Relaxed crystal structures

Li6RhIn (Amm2), relaxed in r2SCAN:
{"group": "Amm2", "cell": {"a": 4.447, "b": 8.96, "c": 6.531}, "sites": [["Li", "2a", 0, 0, 0], ["Li", "2b", 0.5, 0, 0.2528], ["Li", "4d", 0, 0.2556, 0.2407], ["Li", "4e", 0.5, 0.24, 0.4784], ["Rh", "2a", 0, 0, 0.4847], ["In", "2b", 0.5, 0, 0.7237]]}

LiMgNiIn (F-43m), relaxed in r2SCAN:
{"group": "F-43m", "cell": {"a": 6.294}, "sites": [["Li", "4a", 0, 0, 0], ["Mg", "4c", 0.25, 0.25, 0.25], ["Ni", "4b", 0.5, 0.5, 0.5], ["In", "4d", 0.75, 0.75, 0.75]]}

Li4SrP3 (P4/mmm), relaxed in r2SCAN:
{"group": "P4/mmm", "cell": {"a": 4.228, "c": 8.039}, "sites": [["Li", "4i", 0, 0.5, 0.3369], ["Sr", "1a", 0, 0, 0], ["P", "1b", 0, 0, 0.5], ["P", "2h", 0.5, 0.5, 0.1352]]}

Li4SrP3 (I4/mmm), relaxed in r2SCAN:
{"group": "I4/mmm", "cell": {"a": 4.268, "c": 31.222}, "sites": [["Li", "4c", 0, 0.5, 0], ["Li", "4d", 0, 0.5, 0.25], ["Li", "8g", 0, 0.5, 0.0841], ["Sr", "4e", 0, 0, 0.1676], ["P", "4e", 0, 0, 0.0384], ["P", "4e", 0, 0, 0.2959], ["P", "4e", 0, 0, 0.3691]]}

Li3Rh2Sn3 (R3m), relaxed in r2SCAN:
{"group": "R3m", "cell": {"a": 4.509, "c": 22.345}, "sites": [["Li", "3a", 0, 0, 0], ["Li", "3a", 0, 0, 0.1244], ["Li", "3a", 0, 0, 0.4975], ["Rh", "3a", 0, 0, 0.253], ["Rh", "3a", 0, 0, 0.7422], ["Sn", "3a", 0, 0, 0.3794], ["Sn", "3a", 0, 0, 0.6217], ["Sn", "3a", 0, 0, 0.8651]]}

Li3Rh2Sn3 (Pn-3m), relaxed in r2SCAN:
{"group": "Pn-3m", "origin": 1, "cell": {"a": 6.395}, "sites": [["Li", "2a", 0, 0, 0], ["Rh", "4b", 0.25, 0.25, 0.25], ["Li", "4c", 0.75, 0.75, 0.75], ["Sn", "6d", 0, 0.5, 0.5]]}

Li4Ge3 (Immm), relaxed in r2SCAN:
{"group": "Immm", "cell": {"a": 2.74, "b": 4.139, "c": 18.984}, "sites": [["Li", "4i", 0, 0, 0.2916], ["Li", "4i", 0, 0, 0.4294], ["Ge", "2a", 0, 0, 0], ["Ge", "4i", 0, 0, 0.1447]]}

LiRh (P-6m2), relaxed in PBEsol:
{"group": "P-6m2", "cell": {"a": 2.626, "c": 4.325}, "sites": [["Li", "1a", 0, 0, 0], ["Rh", "1d", "1/3", "2/3", 0.5]]}

Li4Ge3 (C2/m), relaxed in r2SCAN:
{"group": "C2/m", "cell": {"a": 26.684, "b": 3.955, "c": 5.323, "beta": 119.92}, "sites": [["Ge", "4i", 0.234, 0, 0.8375], ["Ge", "4i", 0.3994, 0, -0.004], ["Ge", "4i", 0.9398, 0, 0.8555], ["Li", "4i", 0.8025, 0, 0.7391], ["Li", "4i", 0.917, 0, 0.3162], ["Li", "4i", 0.3451, 0, 0.3825], ["Li", "4i", 0.5161, 0, 0.2898]]}

Li6RhIn (R3m), no spin, relaxed in r2SCAN:
{"group": "R3m", "cell": {"a": 4.508, "c": 21.873}, "sites": [["Rh", "3a", 0, 0, 0.003], ["In", "3a", 0, 0, 0.1242], ["Li", "3a", 0, 0, 0.2618], ["Li", "3a", 0, 0, 0.3768], ["Li", "3a", 0, 0, 0.5064], ["Li", "3a", 0, 0, 0.6349], ["Li", "3a", 0, 0, 0.745], ["Li", "3a", 0, 0, 0.8799]]}
